Relaxed structures from a DFT study of Ga on Si's site next to In on Si's site in Si (Fd-3m)

They can include metastable forms and reference structures, such as a clean host or a free molecule. Learned potentials proposed many of the starting structures, and made any amorphous part.

A periodic cell (GaInSi254), relaxed in DD-r2SCAN (8.5% exact exchange):
256
Lattice="-10.8755 10.8755 10.8755 10.8755 -10.8755 10.8755 10.8755 10.8755 -10.8755" pbc="T T T"
Si 14.95 6.76 -6.761
Si 6.795 9.516 -6.795
Si 12.152 9.331 -6.714
Si 13.593 8.094 -5.378
Si 8.148 8.152 -5.435
Si 10.869 10.848 -5.432
Si 5.439 10.878 -5.436
Si 14.951 4.062 -4.063
Si 6.791 6.796 -4.076
Si 4.079 9.518 -4.079
Si 9.502 9.509 -4.065
Si 6.802 12.237 -4.08
Si 4.079 14.951 -4.081
Si 12.23 6.756 -4.035
Si 10.878 2.716 -2.718
Si 8.157 5.44 -2.719
Si 13.595 5.41 -2.691
Si 5.435 8.159 -2.717
Si 10.873 8.152 -2.711
Si 2.72 10.876 -2.718
Si 8.149 10.876 -2.711
Si 5.44 13.598 -2.718
Si 4.074 1.395 -1.396
Si 9.521 1.361 -1.36
Si 14.952 1.352 -1.353
Si 6.799 4.081 -1.361
Si 17.667 4.08 -1.359
Si 4.077 6.8 -1.36
Si 9.514 6.796 -1.354
Si 14.953 6.795 -1.356
Si 1.366 9.517 -1.353
Si 6.792 9.516 -1.355
Si 12.233 9.516 -1.358
Si 4.08 12.235 -1.36
Si 4.057 17.671 -1.36
Si 12.235 4.062 -1.341
Si 2.718 2.778 -0.062
Si 16.313 -0.003 0.003
Si 5.461 0.103 -0.024
Si 8.18 2.74 -0.003
Si 13.596 2.708 0.011
Si 19.024 2.721 -0.004
Si 5.439 5.44 -0.001
Si 10.885 5.444 0.003
Si 2.72 8.156 0.003
Si 8.155 8.159 0.002
Si 0.01 10.873 0.011
Si 5.435 10.876 0.003
Si 2.72 13.593 0
Si 2.615 19.007 -0.024
Si 1.276 1.441 1.176
Si 9.517 -1.358 1.362
Si 14.953 -1.359 1.361
Si 6.833 1.395 1.363
Si 12.234 1.354 1.364
Si 17.671 1.36 1.36
Si 4.079 4.081 1.359
Si 9.531 4.093 1.362
Si 14.954 4.077 1.362
Si 1.357 6.798 1.36
Si 6.798 6.8 1.36
Si 12.241 6.802 1.361
Si -1.359 9.515 1.362
Si 4.076 9.516 1.361
Si 9.516 9.518 1.359
Si 1.364 12.235 1.364
Si 6.798 12.236 1.357
Si 4.075 14.952 1.362
Si 1.323 17.635 1.363
Si 16.313 -2.717 2.717
Si 8.162 0.002 2.722
Si 13.595 0 2.72
Si 19.029 -0.003 2.716
Si -0.006 2.724 2.692
Si 10.878 2.719 2.72
Si 16.314 2.72 2.722
Si 5.5 2.778 2.72
Si 2.721 5.44 2.716
Si 13.596 5.438 2.72
Si 8.183 5.465 2.718
Si -0.002 8.155 2.722
Si 5.434 8.156 2.717
Si 10.885 8.167 2.717
Si -2.72 10.873 2.72
Si 2.717 10.874 2.72
Si 8.155 10.876 2.717
Si -0.002 13.591 2.72
Si 5.438 13.593 2.718
Si 2.716 16.307 2.722
Si -0.061 18.969 2.72
Si 5.461 -2.744 2.823
In 2.599 0.119 2.839
Si 9.521 -4.079 4.081
Si 14.952 -4.073 4.072
Si 6.833 -1.357 4.114
Si 12.234 -1.356 4.074
Si -1.343 1.345 4.064
Si 9.519 1.363 4.082
Si 14.955 1.359 4.079
Si -4.074 4.076 4.081
Si 1.373 4.06 4.064
Si 6.838 4.121 4.083
Si 12.237 4.078 4.078
Si -1.358 6.791 4.081
Si 4.077 6.798 4.08
Si 9.532 6.815 4.078
Si -4.078 9.513 4.08
Si 1.358 9.514 4.079
Si 6.791 9.517 4.072
Si -1.36 12.232 4.078
Si 4.073 12.235 4.074
Si 1.355 14.95 4.082
Si 6.797 14.948 4.081
Si -1.403 17.631 4.083
Si 4.262 1.441 4.161
Si 10.878 -5.438 5.436
Si 13.596 -2.708 5.428
Si 10.878 0 5.439
Si -2.706 2.71 5.43
Si 2.745 2.724 5.444
Si 8.163 2.723 5.443
Si 13.594 2.717 5.437
Si -5.435 5.438 5.442
Si 0.007 5.424 5.43
Si 5.442 5.445 5.44
Si 10.877 5.438 5.435
Si -2.72 8.153 5.442
Si 2.715 8.155 5.44
Si 8.149 8.158 5.428
Si -5.438 10.873 5.437
Si 0 10.874 5.437
Si 5.426 10.873 5.428
Si -2.72 13.591 5.435
Si 2.718 13.591 5.439
Si 8.155 13.591 5.436
Si -0.006 16.305 5.443
Si 8.18 -2.723 5.46
Si 5.5 0 5.498
Si 5.44 16.289 5.46
Si 14.951 -6.783 6.782
Si 6.799 -4.081 6.801
Si 12.235 -4.061 6.781
Si 4.079 -1.361 6.801
Si 9.531 -1.358 6.813
Si 1.373 1.345 6.78
Si 6.838 1.364 6.841
Si 12.237 1.358 6.798
Si -1.357 4.075 6.795
Si 4.084 4.091 6.811
Si 9.521 4.081 6.8
Si -4.085 6.802 6.808
Si 1.356 6.791 6.796
Si 6.797 6.802 6.799
Si 12.232 6.796 6.792
Si -1.357 9.514 6.795
Si 4.075 9.515 6.797
Si 9.5 9.518 6.782
Si -4.079 12.236 6.792
Si 1.359 12.232 6.798
Si 6.779 12.234 6.781
Si -1.363 14.947 6.8
Si 13.595 -5.41 8.13
Si 0.007 2.71 8.143
Si 13.587 5.43 8.15
Si 10.853 8.153 8.133
Si -2.712 10.881 8.15
Si 8.128 10.874 8.13
Si -5.435 13.615 8.133
Si 8.157 -5.439 8.159
Si 5.439 -2.721 8.159
Si 10.885 -2.717 8.164
Si 2.721 -0.003 8.16
Si 8.183 -0.002 8.185
Si 5.442 2.721 8.165
Si 10.877 2.715 8.158
Si -2.721 5.438 8.158
Si 2.717 5.445 8.164
Si 8.153 5.437 8.156
Si -5.45 8.167 8.172
Si -0.005 8.153 8.158
Si 5.435 8.158 8.158
Si 2.717 10.873 8.158
Si 5.435 13.584 8.164
Si 12.23 -6.755 9.475
Si 9.514 -4.073 9.516
Si 6.798 -1.36 9.52
Si -1.358 1.362 9.511
Si 4.077 1.36 9.518
Si 9.532 1.358 9.534
Si -4.085 4.088 9.522
Si 1.356 4.076 9.511
Si 6.797 4.08 9.522
Si 12.232 4.072 9.516
Si -1.371 6.802 9.522
Si 4.077 6.801 9.521
Si 9.512 6.795 9.514
Si -4.078 9.536 9.516
Si 1.358 9.513 9.515
Si 6.793 9.516 9.515
Si 12.198 9.519 9.48
Si 9.472 12.239 9.475
Si 10.815 10.876 10.813
Si 5.435 -5.437 10.878
Si 10.873 -5.431 10.871
Si 2.72 -2.717 10.876
Si 8.155 -2.718 10.878
Si -0.002 0.002 10.874
Si 5.434 -0.003 10.876
Si -2.72 2.722 10.873
Si 2.715 2.72 10.874
Si 8.149 2.708 10.878
Si -0.005 5.438 10.873
Si 5.435 5.438 10.877
Si 10.853 5.413 10.873
Si -5.45 5.452 10.887
Si -2.734 8.167 10.887
Si 2.717 8.158 10.878
Si 8.153 8.154 10.874
Si 0 10.873 10.875
Ga -6.57 9.288 12.007
Si 9.502 -6.784 12.229
Si 6.792 -4.075 12.236
Si 4.076 -1.359 12.236
Si 1.358 1.359 12.234
Si 6.791 1.352 12.237
Si -1.357 4.075 12.234
Si 4.075 4.077 12.234
Si 9.5 4.062 12.238
Si 1.358 6.795 12.233
Si 6.793 6.795 12.236
Si 9.512 9.514 12.234
Si -4.078 6.796 12.256
Si 8.149 -5.431 13.596
Si 5.435 -2.717 13.596
Si 2.717 0 13.594
Si 0 2.717 13.594
Si 5.426 2.708 13.593
Si -2.712 5.43 13.601
Si 2.717 5.438 13.593
Si 8.128 5.41 13.593
Si 0 8.155 13.593
Si 4.08 -4.08 14.955
Si 1.364 -1.356 14.955
Si -1.36 1.358 14.952
Si 4.073 1.354 14.955
Si 1.359 4.078 14.952
Si 6.779 4.062 14.954
Si 2.72 -2.72 16.313
Si -0.002 0 16.311
Si 2.718 2.719 16.311
Si 5.435 5.444 16.304
Si 4.075 -1.358 17.671
Si 1.355 1.363 17.669
Si -1.363 4.081 17.667
Si 2.716 0.002 19.026
Si -0.006 2.723 19.025

A periodic cell (GaInSi254, charge -1, net moment 1 μB), relaxed in DD-r2SCAN (8.5% exact exchange):
256
Lattice="-10.8755 10.8755 10.8755 10.8755 -10.8755 10.8755 10.8755 10.8755 -10.8755" pbc="T T T"
Si 9.52 9.517 -9.515
Si 8.158 10.874 -8.158
Si 14.957 6.779 -6.774
Si 6.798 9.517 -6.796
Si 12.15 9.382 -6.713
Si 10.871 5.434 -5.434
Si 16.311 5.422 -5.424
Si 13.585 8.11 -5.396
Si 8.152 8.153 -5.434
Si 10.86 10.849 -5.422
Si 5.439 10.877 -5.436
Si 9.514 4.075 -4.077
Si 14.953 4.067 -4.066
Si 6.792 6.797 -4.077
Si 4.078 9.518 -4.078
Si 9.495 9.517 -4.058
Si 6.8 12.237 -4.078
Si 12.234 6.765 -4.044
Si 5.435 2.732 -2.734
Si 10.876 2.716 -2.717
Si 8.155 5.438 -2.718
Si 13.593 5.414 -2.696
Si 5.434 8.157 -2.716
Si 10.871 8.153 -2.715
Si 2.719 10.876 -2.718
Si 8.142 10.874 -2.705
Si 5.439 13.597 -2.719
Si 4.081 1.382 -1.377
Si 9.517 1.36 -1.361
Si 14.952 1.354 -1.354
Si 6.797 4.079 -1.36
Si 17.668 4.079 -1.359
Si 4.077 6.797 -1.359
Si 9.514 6.797 -1.355
Si 1.364 9.516 -1.354
Si 6.787 9.517 -1.35
Si 4.078 12.237 -1.36
Si 4.052 17.661 -1.37
Si 12.235 4.064 -1.344
Si 10.872 -0.002 0
Si 16.314 -0.001 0.003
Si 5.469 0.059 -0.032
Si 8.171 2.732 0.002
Si 13.594 2.71 0.01
Si 2.709 2.76 -0.047
Si 5.435 5.435 0.002
Si 10.882 5.443 0.002
Si 2.719 8.155 0.003
Si 8.153 8.157 0.003
Si 0.008 10.875 0.01
Si 5.432 10.877 0.006
Si 2.72 13.597 0
Si 2.658 18.999 -0.032
Si 1.275 1.443 1.225
Si 9.511 -1.359 1.361
Si 14.954 -1.358 1.362
Si 6.814 1.382 1.356
Si 12.232 1.355 1.363
Si 17.673 1.361 1.361
Si 4.076 4.073 1.361
Si 9.527 4.09 1.36
Si 14.954 4.078 1.362
Si 1.357 6.795 1.361
Si 6.796 6.797 1.36
Si 12.24 6.802 1.36
Si -1.36 9.515 1.362
Si 4.075 9.515 1.362
Si 9.516 9.518 1.359
Si 1.363 12.237 1.363
Si 6.797 12.237 1.359
Si 4.076 14.957 1.361
Si 1.336 17.654 1.356
Si 10.872 -2.719 2.718
Si 16.314 -2.716 2.718
Si 8.152 0.001 2.72
Si 13.593 -0.001 2.718
Si -0.016 2.734 2.693
Si 10.874 2.719 2.72
Si 16.314 2.72 2.721
Si 5.484 2.76 2.728
Si 2.719 5.436 2.718
Si 13.595 5.438 2.72
Si 8.179 5.46 2.719
Si -0.002 8.154 2.721
Si 5.434 8.155 2.718
Si 10.884 8.166 2.719
Si -2.721 10.874 2.72
Si 2.719 10.875 2.718
Si 8.155 10.876 2.718
Si -0.001 13.595 2.72
Si 5.437 13.597 2.718
Si 2.717 16.317 2.72
Si -0.042 18.985 2.728
Si 5.469 -2.752 2.779
In 2.684 0.034 2.753
Si 9.517 -4.08 4.08
Si 14.952 -4.073 4.073
Si 6.815 -1.364 4.101
Si 12.232 -1.356 4.074
Si -1.345 1.35 4.07
Si 9.513 1.36 4.079
Si 14.954 1.356 4.075
Si -4.076 4.078 4.081
Si 1.368 4.062 4.07
Si 6.828 4.112 4.078
Si 12.235 4.077 4.077
Si -1.361 6.793 4.081
Si 4.077 6.795 4.08
Si 9.529 6.812 4.078
Si -4.079 9.515 4.081
Si 1.362 9.514 4.075
Si 6.791 9.516 4.073
Si -1.359 12.234 4.077
Si 4.074 12.237 4.074
Si 1.358 14.956 4.079
Si -1.394 17.64 4.078
Si 4.212 1.443 4.163
Si 10.876 -5.437 5.436
Si 13.594 -2.709 5.429
Si 10.874 0 5.438
Si -2.709 2.712 5.431
Si 8.16 2.722 5.442
Si 13.594 2.711 5.431
Si -5.436 5.437 5.441
Si 0.006 5.427 5.431
Si 5.44 5.441 5.441
Si 10.877 5.439 5.436
Si -2.72 8.154 5.441
Si 2.716 8.154 5.439
Si 8.15 8.159 5.43
Si -5.439 10.874 5.441
Si 0.006 10.875 5.431
Si 5.427 10.875 5.429
Si -2.721 13.592 5.436
Si 2.717 13.595 5.438
Si 8.154 13.593 5.436
Si 8.171 -2.718 5.452
Si 5.484 0.009 5.479
Si 2.744 2.734 5.453
Si 9.514 -6.796 6.794
Si 14.953 -6.786 6.786
Si 6.797 -4.079 6.798
Si 12.235 -4.064 6.784
Si 4.076 -1.359 6.792
Si 9.527 -1.36 6.809
Si 1.367 1.35 6.782
Si 6.829 1.359 6.832
Si 12.234 1.358 6.796
Si -1.359 4.076 6.796
Si 4.077 4.098 6.817
Si 9.519 4.08 6.799
Si 14.953 4.067 6.786
Si -4.085 6.803 6.807
Si 1.356 6.794 6.798
Si 6.796 6.801 6.799
Si 12.233 6.795 6.796
Si -6.799 9.517 6.801
Si -1.349 9.516 6.786
Si 4.075 9.515 6.797
Si 9.504 9.516 6.786
Si -4.077 12.236 6.796
Si 1.36 12.234 6.796
Si 6.781 12.234 6.784
Si 13.593 -5.415 8.134
Si 0.006 2.712 8.146
Si 13.595 5.421 8.14
Si 10.861 8.158 8.142
Si -2.703 10.874 8.14
Si 8.133 10.875 8.133
Si 10.871 -8.153 8.153
Si 8.155 -5.437 8.158
Si 5.435 -2.717 8.154
Si 10.882 -2.717 8.162
Si 2.719 -0.002 8.155
Si 8.179 0 8.18
Si 5.44 2.722 8.161
Si 10.877 2.717 8.159
Si -2.721 5.438 8.158
Si 8.155 5.438 8.158
Si 2.719 5.451 8.171
Si -5.446 8.163 8.172
Si -0.004 8.154 8.157
Si 5.436 8.159 8.16
Si -8.158 10.876 8.161
Si 2.717 10.874 8.158
Si 5.435 13.587 8.162
Si 12.234 -6.763 9.484
Si 4.077 -4.079 9.517
Si 9.514 -4.075 9.517
Si 1.357 -1.359 9.515
Si 6.796 -1.359 9.517
Si -1.36 1.361 9.513
Si 4.077 1.361 9.515
Si 9.529 1.358 9.531
Si -4.085 4.088 9.522
Si 1.356 4.078 9.513
Si 6.796 4.079 9.52
Si 12.233 4.077 9.515
Si -1.37 6.803 9.522
Si 4.076 6.806 9.526
Si 9.515 6.796 9.516
Si -4.068 9.541 9.505
Si 1.356 9.515 9.516
Si 6.796 9.516 9.516
Si 12.211 9.512 9.498
Si 9.481 12.234 9.484
Si 10.833 10.884 10.829
Si 8.152 -8.154 10.872
Si 5.435 -5.436 10.877
Si 10.871 -5.434 10.872
Si 2.719 -2.716 10.874
Si 8.153 -2.717 10.877
Si -0.002 0.001 10.874
Si 5.434 -0.001 10.874
Si -2.72 2.722 10.873
Si 2.717 2.72 10.874
Si 8.15 2.711 10.878
Si -0.004 5.437 10.873
Si 5.436 5.44 10.878
Si 10.861 5.422 10.877
Si -5.446 5.453 10.883
Si -2.735 8.163 10.883
Si 2.716 8.162 10.881
Si 8.159 8.158 10.877
Ga -6.646 9.363 12.083
Si 9.495 -6.778 12.236
Si 6.787 -4.069 12.236
Si 4.075 -1.358 12.235
Si 1.362 1.356 12.234
Si 6.791 1.354 12.236
Si -1.349 4.067 12.235
Si 4.076 4.078 12.235
Si 9.504 4.067 12.235
Si 1.356 6.797 12.234
Si 6.796 6.797 12.236
Si -4.068 6.786 12.26
Si 8.142 -5.424 13.594
Si 5.432 -2.714 13.596
Si 2.719 -0.001 13.595
Si 0.006 2.712 13.594
Si 5.427 2.709 13.594
Si -2.703 5.421 13.593
Si 2.717 5.438 13.594
Si 8.133 5.414 13.595
Si 4.078 -4.079 14.956
Si 1.363 -1.356 14.956
Si -1.359 1.358 14.954
Si 4.074 1.355 14.956
Si -4.077 4.077 14.955
Si 1.36 4.077 14.954
Si 6.781 4.064 14.953
Si 2.719 -2.719 16.316
Si -0.001 0 16.314
Si 2.717 2.719 16.314
Si 5.435 5.443 16.306
Si 1.358 1.359 17.675

A periodic cell (GaInSi254, charge -2), relaxed in DD-r2SCAN (8.5% exact exchange):
256
Lattice="-10.8755 10.8755 10.8755 10.8755 -10.8755 10.8755 10.8755 10.8755 -10.8755" pbc="T T T"
Si 10.869 10.87 -10.87
Si 10.869 8.156 -8.156
Si 8.188 10.907 -8.133
Si 9.501 6.8 -6.8
Si 12.23 9.516 -6.797
Si 6.797 14.949 -6.797
Si 6.887 9.607 -6.718
Si 5.443 5.397 -5.397
Si 10.866 5.442 -5.442
Si 8.175 8.173 -5.41
Si 13.591 8.156 -5.439
Si 5.453 10.895 -5.41
Si 4.102 4.051 -4.051
Si 9.512 4.079 -4.079
Si 14.954 4.094 -4.094
Si 6.8 6.785 -4.081
Si 12.231 6.797 -4.078
Si 9.537 9.509 -4.056
Si 6.789 12.257 -4.056
Si 4.078 14.95 -4.078
Si 5.43 2.69 -2.69
Si 10.873 2.721 -2.721
Si 16.31 2.742 -2.742
Si 8.16 5.446 -2.714
Si 13.592 5.44 -2.722
Si 5.436 8.155 -2.732
Si 10.892 8.159 -2.7
Si 2.726 10.88 -2.714
Si 8.158 10.877 -2.719
Si 5.439 13.612 -2.7
Si 2.721 16.312 -2.722
Si 9.514 1.359 -1.359
Si 14.96 1.39 -1.39
Si 20.39 1.358 -1.358
Si 1.363 4.083 -1.364
Si 6.797 4.076 -1.362
Si 12.234 4.08 -1.359
Si 4.077 6.796 -1.368
Si 9.523 6.795 -1.353
Si 6.793 9.513 -1.366
Si 4.076 12.242 -1.353
Si 1.36 14.954 -1.359
Si 4.08 1.338 -1.338
Si 5.437 -0.014 0.014
Si 10.875 0.002 -0.001
Si 16.29 0.032 -0.032
Si 2.717 2.717 0
Si 8.154 2.721 0
Si 13.591 2.718 -0.003
Si 19.026 2.713 0.005
Si 5.436 5.438 -0.005
Si 10.878 5.44 0.005
Si 16.312 5.435 0.001
Si 2.719 8.155 -0.005
Si 8.155 8.157 -0.003
Si 0.002 10.873 0
Si 5.438 10.875 -0.003
Si 2.721 13.597 0.005
Si 2.715 19.031 0.001
Si 14.874 -1.269 1.269
Si 4.076 -1.367 1.368
Si 9.523 -1.363 1.363
Si 20.379 -1.362 1.363
Si 17.669 1.348 1.363
Si 1.358 1.361 1.359
Si 6.798 1.357 1.362
Si 12.212 1.381 1.367
Si -1.358 4.077 1.359
Si 4.079 4.079 1.357
Si 9.504 4.09 1.361
Si 14.953 4.073 1.359
Si 1.359 6.798 1.357
Si 6.792 6.8 1.356
Si 12.238 6.797 1.364
Si -1.362 9.517 1.362
Si 4.08 9.512 1.356
Si 9.513 9.514 1.359
Si 1.37 12.223 1.361
Si 6.795 12.233 1.358
Si -1.338 14.931 1.367
Si 4.077 14.958 1.364
Si 1.354 17.673 1.359
Si 5.438 -2.721 2.721
Si 10.888 -2.72 2.721
In 16.3 -2.731 2.732
Si 2.715 -0.001 2.72
Si 8.159 -0.001 2.718
Si 13.566 0.019 2.703
Si 0.023 2.742 2.722
Si 5.437 2.719 2.718
Si 10.856 2.736 2.717
Si 16.312 2.712 2.72
Si -2.72 5.435 2.72
Si 2.727 5.447 2.717
Si 8.148 5.446 2.719
Si 13.596 5.434 2.72
Si 0 8.156 2.718
Si 5.435 8.154 2.718
Si 10.875 8.157 2.72
Si -2.72 10.879 2.718
Si 2.727 10.867 2.719
Si 8.142 10.861 2.72
Si 0.017 13.575 2.717
Si 5.438 13.595 2.72
Si -2.7 16.285 2.703
Si 2.715 16.315 2.72
Si 4.076 -4.075 4.076
Si 9.524 -4.079 4.079
Si 6.8 -1.364 4.076
Si 12.237 -1.356 4.091
Si 14.956 1.345 4.076
Si -1.329 1.39 4.072
Si 4.077 1.359 4.078
Si 9.509 1.367 4.081
Si 1.375 4.094 4.078
Si 6.792 4.082 4.079
Si 12.235 4.075 4.079
Si -1.361 6.796 4.078
Si 4.081 6.8 4.08
Si 9.515 6.798 4.079
Si 1.363 9.511 4.079
Si 6.789 9.508 4.08
Si -1.353 12.228 4.081
Si 4.078 12.234 4.079
Si 9.494 12.214 4.077
Si -4.075 14.956 4.091
Si 1.356 14.954 4.079
Ga 14.85 -4.181 4.182
Si 5.439 -5.429 5.429
Si 10.888 -5.437 5.438
Si 8.162 -2.72 5.438
Si -0.001 0.003 5.441
Si 5.437 -0.009 5.43
Si 10.87 0.004 5.43
Si -2.716 2.718 5.441
Si 2.721 2.722 5.439
Si 8.151 2.722 5.436
Si 13.599 2.71 5.433
Si 0.002 5.44 5.439
Si 5.436 5.44 5.441
Si 10.878 5.436 5.436
Si 16.312 5.434 5.436
Si -2.728 8.157 5.43
Si 2.72 8.156 5.441
Si 8.156 8.156 5.441
Si 0.002 10.87 5.436
Si 5.436 10.875 5.441
Si -2.715 13.59 5.43
Si 2.717 13.597 5.436
Si 13.554 -2.714 5.478
Si 9.52 -6.793 6.793
Si 6.799 -4.077 6.797
Si 12.207 -4.054 6.825
Si 4.077 -1.364 6.794
Si 9.518 -1.359 6.8
Si 14.941 -1.356 6.795
Si 6.795 1.348 6.786
Si 1.36 1.359 6.797
Si 12.235 1.356 6.797
Si -1.36 4.08 6.797
Si 4.078 4.079 6.801
Si 9.515 4.078 6.796
Si -4.083 6.797 6.794
Si 1.359 6.797 6.801
Si 6.797 6.797 6.802
Si 12.25 6.797 6.782
Si -6.797 9.519 6.797
Si -1.372 9.515 6.786
Si 4.078 9.516 6.802
Si 9.517 9.517 6.798
Si -4.079 12.237 6.8
Si 1.359 12.235 6.796
Si 6.797 12.237 6.798
Si 13.594 -5.437 8.144
Si 5.439 2.7 8.14
Si -0.02 8.159 8.14
Si 10.898 8.154 8.134
Si 10.875 -8.157 8.157
Si 8.157 -5.439 8.159
Si 5.438 -2.72 8.157
Si 10.846 -2.727 8.185
Si 2.72 -0.005 8.154
Si 8.156 -0.003 8.155
Si 0.001 2.721 8.159
Si 10.877 2.717 8.155
Si -2.724 5.44 8.154
Si 2.723 5.442 8.165
Si 8.159 5.435 8.157
Si -5.439 8.157 8.157
Si 5.437 8.156 8.163
Si -8.159 10.876 8.159
Si -2.722 10.876 8.155
Si 2.715 10.879 8.157
Si 8.151 10.87 8.163
Si 6.797 -6.798 9.515
Si 4.078 -4.079 9.517
Si 9.494 -4.076 9.537
Si 1.37 -1.361 9.528
Si 6.795 -1.358 9.519
Si 12.232 -1.359 9.514
Si -1.36 1.359 9.518
Si 4.076 1.353 9.509
Si 9.515 1.358 9.517
Si -4.08 4.09 9.528
Si 1.36 4.079 9.52
Si 6.789 4.056 9.494
Si -6.799 6.798 9.517
Si -1.366 6.795 9.509
Si 4.081 6.8 9.531
Si 9.547 6.804 9.485
Si -4.078 9.514 9.519
Si 1.337 9.509 9.494
Si 6.794 9.513 9.528
Si 8.188 8.133 10.844
Si 10.873 -5.439 10.875
Si 2.727 -2.719 10.884
Si 8.142 -2.719 10.89
Si 0.002 0 10.878
Si 5.438 0.003 10.877
Si -2.719 2.721 10.878
Si 2.726 2.714 10.872
Si 8.158 2.719 10.874
Si -5.438 5.446 10.884
Si -0.005 5.446 10.872
Si 5.453 5.41 10.856
Si 10.874 5.435 10.873
Si -2.716 8.157 10.877
Si 2.69 8.173 10.856
Si 6.887 6.718 12.144
Si 6.789 -4.08 12.243
Si 4.08 -1.356 12.24
Si 1.356 1.362 12.235
Si 6.793 1.367 12.239
Si -1.358 4.076 12.235
Si 4.066 4.081 12.231
Si -4.075 6.8 12.24
Si 1.361 6.785 12.231
Si 5.435 -2.718 13.597
Si 2.719 0.006 13.596
Si -0.029 2.69 13.602
Si 5.436 2.732 13.596
Si -2.714 5.438 13.596
Si 2.678 5.397 13.589
Si 1.331 4.051 14.93
Si 4.081 -4.08 14.951
Si 1.359 -1.357 14.953
Si 6.792 -1.356 14.952
Si 4.077 1.368 14.955
Si -4.076 4.079 14.953
Si 2.727 -2.717 16.304
Si -0.002 0 16.315
Si 5.436 0.006 16.313
Si -2.719 2.717 16.315
Si 2.719 2.732 16.313
Si 1.363 1.364 17.669
Si 1.358 -1.359 20.39
